Relaxed structures from a DFT study of Si substituting for Al at the coincidence interface of Al3Sc(111) with Ta-terminated WC-type TaN(0001)

They can include metastable forms and reference structures, such as a clean host or a free molecule. Learned potentials proposed many of the starting structures, and made any amorphous part.

A periodic cell (Al53N36Sc18SiTa48), relaxed in r2SCAN with the first 36 atoms held:
156
Lattice="8.6688 5.0049 0 -8.6688 5.0049 0 -2.8896 1.6683 25.4146" pbc="T T T"
N -4.333 2.505 21.137
N -1.443 2.498 21.141
N -8.674 5.012 21.141
N -5.771 5.012 21.141
N -2.895 5.012 21.141
N 0.008 5.012 21.141
N 2.885 5.012 21.141
N -7.223 7.51 21.137
N -4.333 7.503 21.141
N -1.443 7.51 21.137
N 1.446 7.503 21.141
N -2.881 10.017 21.141
Ta -5.78 3.341 22.597
Ta -2.886 3.341 22.597
Ta -0.001 3.341 22.597
Ta -10.112 5.842 22.645
Ta -7.223 5.839 22.597
Ta -4.333 5.842 22.645
Ta -1.443 5.839 22.597
Ta 1.446 5.842 22.645
Ta 4.336 5.839 22.597
Ta -5.775 8.346 22.597
Ta -2.89 8.346 22.597
Ta 0.004 8.346 22.597
Al -1.443 2.571 24.921
Al -8.611 4.975 24.921
Al -5.834 4.975 24.921
Al -2.831 4.975 24.921
Al -0.055 4.975 24.921
Al 2.948 4.975 24.921
Al -4.333 7.576 24.921
Al 1.446 7.576 24.921
Al -2.945 9.98 24.921
Sc -4.333 2.505 25.113
Sc -7.223 7.51 25.113
Sc -1.443 7.51 25.113
Al -2.906 1.683 1.985
Al 0.022 1.683 1.985
Al -4.332 4.15 1.985
Sc -7.221 4.175 1.96
Sc -1.442 4.174 1.957
Al 1.447 4.151 1.986
Sc 4.337 4.174 1.957
Al -5.796 6.69 1.984
Al -2.866 6.689 1.985
Al -0.016 6.689 1.986
Al 2.911 6.688 1.985
Al -1.442 9.156 1.987
Sc -4.33 2.507 4.335
Sc 1.449 2.507 4.335
Sc -1.439 7.513 4.337
Al -1.44 2.512 4.355
Al -8.657 5.007 4.361
Al -5.781 5.006 4.359
Al -2.877 5.006 4.357
Al 0 5.008 4.358
Al 2.899 5.008 4.356
Al 5.779 5.007 4.358
Al -4.33 7.52 4.356
Al 1.449 7.52 4.36
Sc -1.438 0.841 6.72
Al -5.778 3.346 6.718
Al -2.88 3.343 6.714
Al 0.006 3.342 6.717
Al 2.897 3.346 6.715
Al -7.218 5.841 6.718
Sc -4.327 5.847 6.713
Al -1.437 5.846 6.715
Sc 1.451 5.847 6.72
Al 4.34 5.847 6.717
Al -2.883 8.35 6.715
Al 0.014 8.353 6.727
Al -4.311 4.194 9.049
Al -5.752 6.688 9.049
Al -2.867 1.667 9.082
Al -0.008 1.663 9.079
Sc -1.437 4.178 9.105
Al 1.452 4.197 9.082
Sc 4.341 4.18 9.105
Al -2.899 6.671 9.073
Al 0.025 6.677 9.075
Al 2.878 6.674 9.079
Al -1.432 9.202 9.076
Sc -7.187 4.196 9.157
Sc 1.475 2.46 11.349
Sc -4.358 2.554 11.349
Sc -1.446 7.509 11.351
Al -1.442 2.535 11.576
Al -2.845 4.992 11.572
Al -0.017 4.976 11.579
Al 2.917 4.995 11.577
Al 5.743 5.009 11.579
Al 1.425 7.515 11.576
Al -4.325 7.557 11.571
Al -0.006 9.992 11.578
Si -5.875 4.953 11.701
Ta -10.112 5.84 13.831
Ta -4.336 5.84 13.814
Ta 1.445 5.844 13.831
Ta -5.78 3.342 13.913
Ta -2.889 3.338 13.913
Ta 0.003 3.337 13.909
Ta -7.222 5.84 13.913
Ta -1.444 5.842 13.91
Ta 4.334 5.846 13.909
Ta -5.78 8.346 13.913
Ta -2.889 8.345 13.909
Ta 0 8.344 13.914
N -4.334 2.506 15.373
N -1.443 2.501 15.357
N -8.672 5.01 15.36
N -5.775 5.01 15.356
N -2.895 5.011 15.353
N 0.005 5.01 15.356
N 2.886 5.011 15.357
N -7.223 7.51 15.373
N -4.333 7.503 15.353
N -1.444 7.511 15.372
N 1.446 7.506 15.36
N -2.885 10.016 15.356
Ta -5.778 3.339 16.801
Ta -2.889 3.34 16.799
Ta 0.001 3.34 16.799
Ta -10.113 5.842 16.792
Ta -7.223 5.843 16.801
Ta -4.333 5.842 16.789
Ta -1.444 5.843 16.799
Ta 1.446 5.842 16.792
Ta 4.336 5.842 16.799
Ta -5.778 8.344 16.799
Ta -2.888 8.344 16.799
Ta 0.001 8.345 16.801
N -1.444 2.503 18.25
N -5.775 5.01 18.249
N -2.891 5.01 18.249
N 0.004 5.01 18.25
N 2.889 5.009 18.25
N -4.333 7.507 18.249
N -2.886 10.014 18.25
N -4.333 2.506 18.252
N -8.67 5.01 18.25
N -7.223 7.511 18.251
N -1.444 7.511 18.251
N 1.446 7.508 18.25
Ta -5.778 3.34 19.702
Ta -2.888 3.34 19.701
Ta 0.001 3.34 19.701
Ta -10.112 5.842 19.706
Ta -7.222 5.842 19.701
Ta -4.333 5.842 19.706
Ta -1.444 5.842 19.701
Ta 1.446 5.842 19.706
Ta 4.336 5.842 19.701
Ta -5.778 8.345 19.701
Ta -2.888 8.345 19.701
Ta 0.001 8.345 19.702

A periodic cell (Al53N36Sc18SiTa48), relaxed in r2SCAN with the first 36 atoms held:
156
Lattice="8.6688 5.0049 0 -8.6688 5.0049 0 -2.8896 1.6683 25.4146" pbc="T T T"
N -4.333 2.505 21.137
N -1.443 2.498 21.141
N -8.674 5.012 21.141
N -5.771 5.012 21.141
N -2.895 5.012 21.141
N 0.008 5.012 21.141
N 2.885 5.012 21.141
N -7.223 7.51 21.137
N -4.333 7.503 21.141
N -1.443 7.51 21.137
N 1.446 7.503 21.141
N -2.881 10.017 21.141
Ta -5.78 3.341 22.597
Ta -2.886 3.341 22.597
Ta -0.001 3.341 22.597
Ta -10.112 5.842 22.645
Ta -7.223 5.839 22.597
Ta -4.333 5.842 22.645
Ta -1.443 5.839 22.597
Ta 1.446 5.842 22.645
Ta 4.336 5.839 22.597
Ta -5.775 8.346 22.597
Ta -2.89 8.346 22.597
Ta 0.004 8.346 22.597
Al -1.443 2.571 24.921
Al -8.611 4.975 24.921
Al -5.834 4.975 24.921
Al -2.831 4.975 24.921
Al -0.055 4.975 24.921
Al 2.948 4.975 24.921
Al -4.333 7.576 24.921
Al 1.446 7.576 24.921
Al -2.945 9.98 24.921
Sc -4.333 2.505 25.113
Sc -7.223 7.51 25.113
Sc -1.443 7.51 25.113
Al -2.912 1.687 1.984
Al 0.017 1.685 1.983
Sc -7.226 4.177 1.958
Al -4.337 4.154 1.99
Sc -1.448 4.176 1.959
Al 1.442 4.152 1.984
Sc 4.332 4.176 1.958
Al -5.8 6.69 1.986
Al -2.874 6.688 1.988
Al -0.023 6.69 1.985
Al 2.907 6.691 1.985
Al -1.448 9.156 1.986
Sc -4.339 2.51 4.337
Sc 1.438 2.51 4.334
Sc -1.449 7.514 4.336
Al -1.452 2.519 4.357
Al -8.668 5.008 4.355
Al -5.786 5.012 4.363
Al -2.896 5.014 4.369
Al -0.013 5.01 4.358
Al 2.891 5.011 4.355
Al 5.767 5.006 4.359
Al -4.34 7.516 4.362
Al 1.442 7.524 4.358
Sc -1.449 0.842 6.713
Al -5.784 3.346 6.718
Al -2.899 3.348 6.717
Al -0.011 3.347 6.712
Al 2.873 3.353 6.703
Sc 1.441 5.848 6.713
Al 4.329 5.844 6.72
Al -7.242 5.855 6.702
Al -1.455 5.85 6.717
Al -2.897 8.35 6.718
Al 0 8.353 6.719
Sc -4.367 5.864 6.767
Si -5.779 6.678 9.044
Al -0.047 1.675 9.06
Sc 4.297 4.123 9.101
Sc -7.196 4.234 9.101
Al -4.33 4.191 9.088
Sc -1.453 4.181 9.102
Al 1.421 4.216 9.059
Al -2.899 6.667 9.088
Al 0.018 6.689 9.067
Al 2.87 6.671 9.071
Al 5.778 6.657 9.067
Al -1.448 9.203 9.072
Sc 1.481 2.486 11.291
Sc -4.331 2.503 11.352
Sc -1.439 7.511 11.352
Al -1.432 2.535 11.574
Al -8.636 4.992 11.575
Al -5.794 4.971 11.594
Al -2.858 4.992 11.577
Al -0.018 4.985 11.575
Al 2.921 4.99 11.575
Al 5.753 4.99 11.573
Al -4.308 7.544 11.594
Al 1.45 7.544 11.571
Ta -10.11 5.84 13.826
Ta -4.329 5.84 13.828
Ta 1.449 5.841 13.826
Ta -5.775 3.336 13.914
Ta -2.883 3.338 13.91
Ta 0.008 3.337 13.904
Ta -7.219 5.843 13.909
Ta -1.439 5.841 13.91
Ta 4.339 5.838 13.911
Ta -5.776 8.342 13.909
Ta -2.883 8.345 13.914
Ta 0.008 8.345 13.91
N -4.33 2.503 15.374
N -1.439 2.5 15.355
N -8.667 5.01 15.357
N -5.772 5.009 15.357
N -2.89 5.009 15.357
N 0.008 5.008 15.355
N 2.89 5.008 15.357
N -7.219 7.509 15.372
N -4.33 7.505 15.357
N -1.44 7.509 15.374
N 1.449 7.504 15.359
N -2.881 10.015 15.359
Ta -5.775 3.338 16.8
Ta -2.886 3.339 16.799
Ta 0.004 3.339 16.797
Ta -10.109 5.842 16.79
Ta -7.22 5.842 16.798
Ta -4.331 5.841 16.791
Ta -1.441 5.842 16.799
Ta 1.448 5.841 16.79
Ta 4.338 5.842 16.799
Ta -5.776 8.344 16.798
Ta -2.885 8.344 16.8
Ta 0.004 8.344 16.799
N -1.441 2.502 18.249
N -8.668 5.009 18.25
N -5.773 5.009 18.25
N -2.889 5.009 18.25
N 0.006 5.009 18.249
N 2.89 5.009 18.25
N -4.331 7.507 18.25
N 1.448 7.507 18.25
N -2.883 10.014 18.25
N -4.331 2.505 18.252
N -7.221 7.51 18.251
N -1.441 7.51 18.252
Ta -5.777 3.339 19.701
Ta -2.887 3.339 19.701
Ta 0.002 3.339 19.701
Ta -10.111 5.842 19.706
Ta -7.222 5.842 19.701
Ta -4.332 5.842 19.706
Ta -1.442 5.842 19.701
Ta 1.447 5.842 19.706
Ta 4.337 5.842 19.701
Ta -5.777 8.344 19.701
Ta -2.887 8.344 19.701
Ta 0.002 8.344 19.701

A periodic cell (Al54N36Sc18Ta48), relaxed in r2SCAN with the first 36 atoms held:
156
Lattice="8.6688 5.0049 0 -8.6688 5.0049 0 -2.8896 1.6683 25.4146" pbc="T T T"
N -4.333 2.505 21.137
N -1.443 2.498 21.141
N -8.674 5.012 21.141
N -5.771 5.012 21.141
N -2.895 5.012 21.141
N 0.008 5.012 21.141
N 2.885 5.012 21.141
N -7.223 7.51 21.137
N -4.333 7.503 21.141
N -1.443 7.51 21.137
N 1.446 7.503 21.141
N -2.881 10.017 21.141
Ta -5.78 3.341 22.597
Ta -2.886 3.341 22.597
Ta -0.001 3.341 22.597
Ta -10.112 5.842 22.645
Ta -7.223 5.839 22.597
Ta -4.333 5.842 22.645
Ta -1.443 5.839 22.597
Ta 1.446 5.842 22.645
Ta 4.336 5.839 22.597
Ta -5.775 8.346 22.597
Ta -2.89 8.346 22.597
Ta 0.004 8.346 22.597
Al -1.443 2.571 24.921
Al -8.611 4.975 24.921
Al -5.834 4.975 24.921
Al -2.831 4.975 24.921
Al -0.055 4.975 24.921
Al 2.948 4.975 24.921
Al -4.333 7.576 24.921
Al 1.446 7.576 24.921
Al -2.945 9.98 24.921
Sc -4.333 2.505 25.113
Sc -7.223 7.51 25.113
Sc -1.443 7.51 25.113
Al -2.907 1.683 1.982
Al 0.021 1.682 1.983
Al -4.333 4.15 1.983
Al 1.446 4.15 1.983
Sc -7.223 4.173 1.955
Sc -1.443 4.173 1.955
Sc 4.336 4.173 1.955
Al -5.797 6.688 1.982
Al -2.869 6.687 1.983
Al -0.018 6.688 1.982
Al 2.91 6.687 1.983
Al -1.444 9.155 1.983
Sc -4.333 2.505 4.33
Sc 1.447 2.505 4.33
Sc -1.443 7.51 4.33
Al -1.443 2.511 4.352
Al -8.661 5.005 4.353
Al -5.782 5.005 4.354
Al -2.882 5.005 4.353
Al -0.003 5.005 4.354
Al 2.897 5.005 4.353
Al 5.776 5.005 4.354
Al -4.332 7.516 4.352
Al 1.447 7.516 4.352
Sc -1.442 0.838 6.711
Al -5.778 3.341 6.711
Al -2.886 3.341 6.711
Al 0.001 3.341 6.711
Al 2.893 3.341 6.711
Al -7.221 5.842 6.711
Sc -4.332 5.843 6.711
Al -1.442 5.843 6.711
Sc 1.448 5.843 6.711
Al 4.337 5.843 6.711
Al -2.888 8.345 6.711
Al 0.004 8.346 6.711
Al -2.871 1.663 9.069
Al -0.013 1.664 9.068
Sc -7.221 4.176 9.102
Al -4.331 4.194 9.069
Sc -1.442 4.176 9.102
Al 1.448 4.194 9.069
Sc 4.337 4.175 9.102
Al -5.761 6.668 9.069
Al -2.902 6.669 9.068
Al 0.018 6.668 9.069
Al 2.877 6.669 9.068
Al -1.442 9.199 9.069
Sc -4.332 2.506 11.352
Sc 1.448 2.506 11.352
Sc -1.442 7.511 11.352
Al -1.442 2.54 11.578
Al -8.637 4.992 11.579
Al -5.806 4.992 11.578
Al -2.858 4.992 11.579
Al -0.027 4.992 11.578
Al 2.921 4.992 11.579
Al 5.752 4.992 11.578
Al -4.332 7.545 11.578
Al 1.447 7.545 11.578
Ta -10.112 5.842 13.826
Ta -4.333 5.842 13.826
Ta 1.447 5.842 13.826
Ta -5.778 3.341 13.913
Ta -2.887 3.341 13.913
Ta 0.002 3.341 13.913
Ta -7.222 5.843 13.913
Ta -1.443 5.843 13.913
Ta 4.337 5.843 13.913
Ta -5.777 8.345 13.913
Ta -2.888 8.346 13.913
Ta 0.003 8.345 13.913
N -4.333 2.506 15.375
N -1.443 2.501 15.359
N -8.671 5.011 15.359
N -5.773 5.011 15.359
N -2.892 5.011 15.359
N 0.006 5.011 15.359
N 2.887 5.011 15.359
N -7.222 7.511 15.375
N -4.332 7.506 15.359
N -1.443 7.511 15.375
N 1.447 7.506 15.359
N -2.884 10.016 15.359
Ta -5.777 3.34 16.8
Ta -2.888 3.34 16.8
Ta 0.002 3.34 16.8
Ta -10.112 5.842 16.791
Ta -7.222 5.843 16.8
Ta -4.333 5.843 16.791
Ta -1.443 5.843 16.8
Ta 1.447 5.842 16.792
Ta 4.336 5.843 16.8
Ta -5.778 8.345 16.8
Ta -2.887 8.345 16.8
Ta 0.001 8.345 16.8
N -4.333 2.506 18.253
N -1.443 2.503 18.251
N -8.67 5.01 18.251
N -5.775 5.01 18.251
N -2.89 5.01 18.251
N 0.005 5.01 18.251
N 2.889 5.01 18.251
N -7.222 7.511 18.253
N -4.332 7.508 18.251
N -1.443 7.511 18.253
N 1.447 7.508 18.251
N -2.885 10.015 18.251
Ta -5.778 3.34 19.702
Ta -2.888 3.34 19.702
Ta 0.002 3.34 19.702
Ta -10.112 5.842 19.706
Ta -7.222 5.842 19.702
Ta -4.333 5.842 19.706
Ta -1.443 5.842 19.702
Ta 1.446 5.842 19.706
Ta 4.336 5.842 19.702
Ta -5.778 8.345 19.702
Ta -2.888 8.345 19.702
Ta 0.002 8.345 19.702

A slab (Al53N36Sc18SiTa48), relaxed in r2SCAN with the first 36 atoms held:
156
Lattice="8.6688 5.0049 0 -8.6688 5.0049 0 0 0 36.1" pbc="T T F"
N -0.005 0.007 13.74
N -4.333 2.506 13.737
N -1.443 2.498 13.74
N 1.446 2.506 13.737
N -5.771 5.012 13.74
N -2.895 5.012 13.74
N 0.008 5.012 13.74
N 2.885 5.012 13.74
N 5.788 5.012 13.74
N -4.333 7.503 13.74
N -1.443 7.511 13.737
N 1.446 7.503 13.74
Ta -1.443 0.837 15.244
Ta 1.446 0.835 15.197
Ta -5.78 3.341 15.197
Ta -2.886 3.341 15.197
Ta -0.001 3.341 15.197
Ta 2.894 3.341 15.197
Ta 5.779 3.341 15.197
Ta -4.333 5.842 15.244
Ta -1.443 5.84 15.197
Ta 1.447 5.842 15.244
Ta 4.336 5.84 15.197
Ta 0.004 8.346 15.197
Al -1.443 2.571 17.52
Al 4.336 2.571 17.52
Al -8.611 4.976 17.52
Al -5.834 4.976 17.52
Al -2.831 4.976 17.52
Al -0.055 4.976 17.52
Al 2.948 4.976 17.52
Al 5.724 4.976 17.52
Al 1.446 7.576 17.52
Sc -4.333 2.506 17.713
Sc 1.446 2.506 17.713
Sc -1.443 7.511 17.713
Si -5.777 5.007 4.556
Ta -1.467 0.861 6.503
Ta 1.417 0.854 6.481
Ta -0.031 3.349 6.503
Ta 2.89 3.31 6.49
Ta -2.915 3.356 6.49
Ta 1.455 5.81 6.503
Ta 4.328 5.81 6.503
Ta -4.305 5.86 6.481
Ta -1.42 5.866 6.503
Ta 2.891 8.313 6.481
Ta -2.856 8.355 6.503
Ta 0.028 8.361 6.49
N -5.778 5.009 7.948
N -1.457 2.514 7.97
N 1.44 2.515 7.979
N 4.342 2.516 7.979
N -2.877 5.01 7.979
N 0.001 5.008 7.98
N 2.891 4.993 7.971
N 5.781 5.009 7.979
N 8.659 5.009 7.979
N -1.43 7.519 7.97
N 1.441 7.501 7.979
N 4.341 7.501 7.979
Ta -1.445 0.839 9.4
Ta 1.445 0.838 9.389
Ta -5.778 3.339 9.389
Ta -2.891 3.342 9.396
Ta -0.001 3.341 9.4
Ta 2.891 3.337 9.396
Ta 5.783 3.341 9.4
Ta -4.332 5.843 9.39
Ta -1.442 5.844 9.4
Ta 1.447 5.841 9.4
Ta 4.335 5.841 9.4
Ta 0.004 8.347 9.396
N -5.777 5.009 10.847
N 0.001 0.005 10.852
N -4.334 2.506 10.851
N -1.446 2.506 10.855
N 1.446 2.505 10.851
N 4.337 2.504 10.852
N -2.89 5.01 10.852
N 0.002 5.009 10.854
N 2.89 5.006 10.855
N 5.782 5.009 10.854
N -1.441 7.512 10.854
N 1.447 7.51 10.852
Ta -1.443 0.838 12.308
Ta 1.447 0.838 12.299
Ta -5.778 3.34 12.299
Ta -2.889 3.34 12.302
Ta 0.001 3.34 12.302
Ta 2.891 3.339 12.302
Ta 5.781 3.34 12.302
Ta -4.333 5.842 12.305
Ta -1.443 5.843 12.302
Ta 1.447 5.842 12.308
Ta 4.336 5.843 12.302
Ta 0.002 8.345 12.302
Sc -1.443 0.838 19.967
Al -5.796 3.351 20.001
Al -2.871 3.352 20.002
Al -0.017 3.351 20.003
Al 2.908 3.352 20.004
Al 5.762 3.351 20.003
Al -7.224 5.82 20
Sc -4.334 5.842 19.961
Al -1.444 5.819 19.999
Sc 1.446 5.842 19.962
Al 4.335 5.82 20
Al 0.019 8.357 20.001
Al -2.885 1.674 22.375
Al -0.003 1.673 22.377
Al 2.892 1.671 22.372
Sc -7.226 4.177 22.35
Al -4.335 4.18 22.365
Sc -1.445 4.174 22.35
Al 1.443 4.182 22.371
Sc 4.338 4.179 22.352
Al 7.226 4.184 22.374
Al -2.89 6.678 22.364
Al 0.002 6.679 22.366
Al 2.887 6.681 22.364
Al -0.007 0.013 24.74
Sc -4.339 2.515 24.739
Al -1.445 2.505 24.741
Sc 1.448 2.515 24.745
Al 4.338 2.506 24.718
Al -5.793 5.007 24.736
Al -2.887 5.009 24.724
Al -0.013 5.005 24.737
Al 2.888 5.021 24.718
Al 5.78 5.015 24.748
Sc -1.445 7.512 24.739
Al 1.442 7.52 24.722
Sc -4.331 5.841 27.044
Sc 1.437 5.861 27.045
Sc -1.441 0.85 27.147
Al 1.455 0.879 27.137
Al -2.898 3.333 27.13
Al 0.029 3.341 27.139
Al 2.886 3.345 27.104
Al 4.313 5.878 27.114
Al -2.879 8.324 27.113
Al -0.018 8.356 27.127
Al -5.758 3.331 27.15
Al -1.45 5.885 27.153
Sc -1.449 4.127 29.443
Sc -7.277 4.215 29.439
Sc 4.308 4.171 29.404
Al 2.921 1.695 29.532
Al 1.47 4.205 29.534
Al 5.578 6.72 29.486
Al -1.514 9.004 29.479
Al -4.38 4.178 29.605
Al -2.9 6.648 29.592
Al -0.032 6.657 29.609
Al 2.845 6.698 29.593

A slab (Al53N36Sc18SiTa48), relaxed in r2SCAN with the first 36 atoms held:
156
Lattice="8.6688 5.0049 0 -8.6688 5.0049 0 0 0 36.1" pbc="T T F"
N -0.005 0.007 13.74
N -4.333 2.506 13.737
N -1.443 2.498 13.74
N 1.446 2.506 13.737
N -5.771 5.012 13.74
N -2.895 5.012 13.74
N 0.008 5.012 13.74
N 2.885 5.012 13.74
N 5.788 5.012 13.74
N -4.333 7.503 13.74
N -1.443 7.511 13.737
N 1.446 7.503 13.74
Ta -1.443 0.837 15.244
Ta 1.446 0.835 15.197
Ta -5.78 3.341 15.197
Ta -2.886 3.341 15.197
Ta -0.001 3.341 15.197
Ta 2.894 3.341 15.197
Ta 5.779 3.341 15.197
Ta -4.333 5.842 15.244
Ta -1.443 5.84 15.197
Ta 1.447 5.842 15.244
Ta 4.336 5.84 15.197
Ta 0.004 8.346 15.197
Al -1.443 2.571 17.52
Al 4.336 2.571 17.52
Al -8.611 4.976 17.52
Al -5.834 4.976 17.52
Al -2.831 4.976 17.52
Al -0.055 4.976 17.52
Al 2.948 4.976 17.52
Al 5.724 4.976 17.52
Al 1.446 7.576 17.52
Sc -4.333 2.506 17.713
Sc 1.446 2.506 17.713
Sc -1.443 7.511 17.713
Ta -1.444 0.838 6.499
Ta 1.446 0.838 6.499
Ta -5.778 3.34 6.499
Ta -2.888 3.34 6.499
Ta 0.001 3.34 6.499
Ta 2.891 3.34 6.499
Ta 5.78 3.34 6.499
Ta -4.333 5.843 6.499
Ta -1.444 5.843 6.499
Ta 1.446 5.843 6.499
Ta 4.336 5.843 6.499
Ta 0.001 8.345 6.499
N 0.001 0.004 7.973
N -4.333 2.506 7.973
N -1.443 2.506 7.973
N 1.446 2.506 7.973
N 4.336 2.506 7.973
N -5.778 5.009 7.973
N -2.888 5.009 7.973
N 0.001 5.009 7.973
N 2.891 5.009 7.973
N 5.781 5.009 7.973
N -1.443 7.511 7.973
N 1.446 7.511 7.973
Ta -1.443 0.838 9.397
Ta 1.446 0.838 9.396
Ta -5.778 3.34 9.396
Ta -2.888 3.34 9.396
Ta 0.001 3.34 9.396
Ta 2.891 3.34 9.396
Ta 5.781 3.34 9.396
Ta -4.333 5.843 9.397
Ta -1.443 5.843 9.396
Ta 1.446 5.843 9.397
Ta 4.336 5.843 9.396
Ta 0.001 8.345 9.396
N 0 0.004 10.852
N -4.333 2.506 10.851
N -1.443 2.505 10.852
N 1.446 2.506 10.851
N 4.336 2.505 10.852
N -5.777 5.009 10.852
N -2.889 5.009 10.852
N 0.002 5.009 10.852
N 2.89 5.009 10.852
N 5.782 5.009 10.852
N -1.443 7.511 10.851
N 1.446 7.51 10.852
Ta -1.443 0.838 12.307
Ta 1.446 0.838 12.302
Ta -5.778 3.34 12.302
Ta -2.888 3.34 12.302
Ta 0.002 3.34 12.302
Ta 2.891 3.34 12.302
Ta 5.781 3.34 12.302
Ta -4.333 5.843 12.307
Ta -1.444 5.843 12.302
Ta 1.446 5.843 12.307
Ta 4.336 5.843 12.302
Ta 0.001 8.345 12.302
Sc -1.444 0.838 19.963
Al -5.796 3.351 20.003
Al -2.872 3.352 20.002
Al -0.017 3.351 20.003
Al 2.907 3.352 20.003
Al 5.762 3.351 20.003
Al -7.224 5.819 20
Sc -4.333 5.843 19.963
Al -1.444 5.821 20
Sc 1.446 5.842 19.963
Al 4.335 5.82 20.001
Al 0.017 8.357 20.003
Sc -7.226 4.177 22.35
Sc -1.446 4.177 22.35
Al -2.887 1.673 22.373
Al -0.006 1.672 22.37
Al 2.892 1.672 22.37
Al -4.335 4.182 22.37
Al 1.444 4.182 22.369
Sc 4.334 4.178 22.354
Al 7.223 4.182 22.372
Al -2.893 6.678 22.371
Al 0.002 6.678 22.371
Al 2.885 6.679 22.371
Al -0.005 0.01 24.732
Sc -4.341 2.513 24.742
Al -1.449 2.51 24.733
Sc 1.442 2.513 24.739
Al 4.333 2.513 24.733
Al -5.781 5.014 24.727
Al -2.89 5.012 24.733
Al -0.003 5.015 24.728
Al 2.888 5.016 24.732
Al 5.781 5.016 24.74
Sc -1.449 7.515 24.743
Al 1.44 7.52 24.734
Sc -1.439 0.854 27.091
Al 1.447 0.888 27.109
Al -5.766 3.339 27.147
Al -2.922 3.336 27.134
Al 0.032 3.336 27.113
Al 2.873 3.342 27.124
Sc -4.34 5.852 27.066
Al -1.449 5.876 27.143
Sc 1.438 5.851 27.067
Al 4.327 5.89 27.137
Al -2.865 8.335 27.14
Al -0.031 8.336 27.136
Sc -1.416 4.123 29.416
Sc 4.333 4.195 29.422
Sc -7.273 4.257 29.417
Si 0.042 1.713 29.461
Al 2.854 1.731 29.562
Al 1.461 4.145 29.567
Al -4.343 4.171 29.609
Al 7.191 4.163 29.589
Al -2.856 6.679 29.594
Al -0.026 6.701 29.608
Al 2.892 6.732 29.594
Al 5.729 6.682 29.583

A slab (Al53N36Sc18SiTa48), relaxed in r2SCAN with the first 36 atoms held:
156
Lattice="8.6688 5.0049 0 -8.6688 5.0049 0 0 0 36.1" pbc="T T F"
N -0.005 0.007 13.74
N -4.333 2.506 13.737
N -1.443 2.498 13.74
N 1.446 2.506 13.737
N -5.771 5.012 13.74
N -2.895 5.012 13.74
N 0.008 5.012 13.74
N 2.885 5.012 13.74
N 5.788 5.012 13.74
N -4.333 7.503 13.74
N -1.443 7.511 13.737
N 1.446 7.503 13.74
Ta -1.443 0.837 15.244
Ta 1.446 0.835 15.197
Ta -5.78 3.341 15.197
Ta -2.886 3.341 15.197
Ta -0.001 3.341 15.197
Ta 2.894 3.341 15.197
Ta 5.779 3.341 15.197
Ta -4.333 5.842 15.244
Ta -1.443 5.84 15.197
Ta 1.447 5.842 15.244
Ta 4.336 5.84 15.197
Ta 0.004 8.346 15.197
Al -1.443 2.571 17.52
Al 4.336 2.571 17.52
Al -8.611 4.976 17.52
Al -5.834 4.976 17.52
Al -2.831 4.976 17.52
Al -0.055 4.976 17.52
Al 2.948 4.976 17.52
Al 5.724 4.976 17.52
Al 1.446 7.576 17.52
Sc -4.333 2.506 17.713
Sc 1.446 2.506 17.713
Sc -1.443 7.511 17.713
Si -7.215 4.167 4.518
Ta -1.447 0.84 6.505
Ta 1.446 0.861 6.484
Ta -5.755 3.327 6.486
Ta -2.878 3.328 6.498
Ta 0.009 3.354 6.498
Ta 2.883 3.353 6.498
Ta -4.33 5.845 6.504
Ta -1.459 5.843 6.498
Ta 1.447 5.838 6.504
Ta 4.352 5.843 6.498
Ta -2.897 8.332 6.498
Ta -0.021 8.333 6.484
N -0.003 0.006 7.966
N -4.319 2.498 7.972
N -1.446 2.506 7.97
N 1.446 2.521 7.971
N 4.338 2.506 7.97
N -5.774 5.011 7.966
N -2.886 5.011 7.969
N 0.003 5.006 7.97
N 2.89 5.006 7.97
N 5.779 5.011 7.97
N -1.456 7.503 7.971
N 1.446 7.507 7.966
Ta -1.443 0.837 9.399
Ta 1.446 0.838 9.394
Ta -5.777 3.34 9.394
Ta -2.888 3.341 9.399
Ta 0.001 3.34 9.398
Ta 2.892 3.34 9.398
Ta 5.78 3.341 9.398
Ta -4.333 5.842 9.399
Ta -1.443 5.842 9.398
Ta 1.446 5.843 9.399
Ta 4.335 5.842 9.399
Ta 0.001 8.345 9.394
N 0.002 0.003 10.85
N -4.333 2.506 10.85
N 1.446 2.506 10.85
N -5.778 5.008 10.85
N -1.443 7.511 10.85
N 1.446 7.511 10.85
N -1.444 2.505 10.851
N 4.336 2.505 10.851
N -2.889 5.009 10.851
N 0.003 5.009 10.851
N 2.89 5.009 10.851
N 5.782 5.009 10.851
Ta -1.443 0.838 12.308
Ta 1.446 0.838 12.301
Ta -5.778 3.34 12.301
Ta -2.888 3.34 12.303
Ta 0.002 3.34 12.303
Ta 2.891 3.34 12.303
Ta 5.781 3.34 12.303
Ta -4.333 5.843 12.308
Ta -1.443 5.843 12.303
Ta 1.446 5.843 12.308
Ta 4.336 5.843 12.303
Ta 0.002 8.345 12.301
Sc -1.443 0.838 19.967
Al -5.796 3.351 20.001
Al -2.871 3.352 20.002
Al -0.017 3.351 20.002
Al 2.908 3.352 20.004
Al 5.762 3.351 20.003
Al -7.224 5.82 20
Sc -4.334 5.842 19.961
Al -1.445 5.819 19.999
Sc 1.446 5.842 19.961
Al 4.335 5.819 20
Al 0.019 8.357 20.001
Sc -7.226 4.177 22.35
Sc -1.445 4.174 22.35
Al -2.884 1.674 22.375
Al -0.003 1.673 22.376
Al 2.892 1.671 22.371
Al -4.335 4.181 22.365
Al 1.443 4.182 22.37
Sc 4.338 4.179 22.352
Al 7.226 4.184 22.373
Al -2.89 6.678 22.364
Al 0.003 6.679 22.366
Al 2.887 6.681 22.364
Al -0.007 0.014 24.739
Sc -4.339 2.515 24.739
Al -1.445 2.505 24.741
Sc 1.449 2.516 24.744
Al 4.338 2.506 24.717
Al -5.793 5.007 24.736
Al -2.887 5.009 24.723
Al -0.012 5.005 24.737
Al 2.888 5.021 24.717
Al 5.78 5.015 24.747
Sc -1.445 7.512 24.738
Al 1.442 7.52 24.722
Sc -4.331 5.841 27.043
Sc 1.438 5.862 27.044
Sc -1.441 0.85 27.146
Al 1.455 0.879 27.136
Al -5.758 3.331 27.15
Al -2.898 3.333 27.129
Al 0.029 3.341 27.138
Al 2.886 3.345 27.103
Al 4.313 5.878 27.113
Al -2.879 8.324 27.113
Al -0.018 8.356 27.126
Al -1.449 5.886 27.152
Sc -1.449 4.127 29.443
Sc -7.277 4.215 29.438
Sc 4.309 4.171 29.403
Al 2.921 1.695 29.531
Al 1.47 4.205 29.533
Al 5.578 6.72 29.485
Al -1.514 9.004 29.478
Al -4.38 4.178 29.605
Al -2.9 6.648 29.592
Al -0.032 6.657 29.609
Al 2.845 6.698 29.592
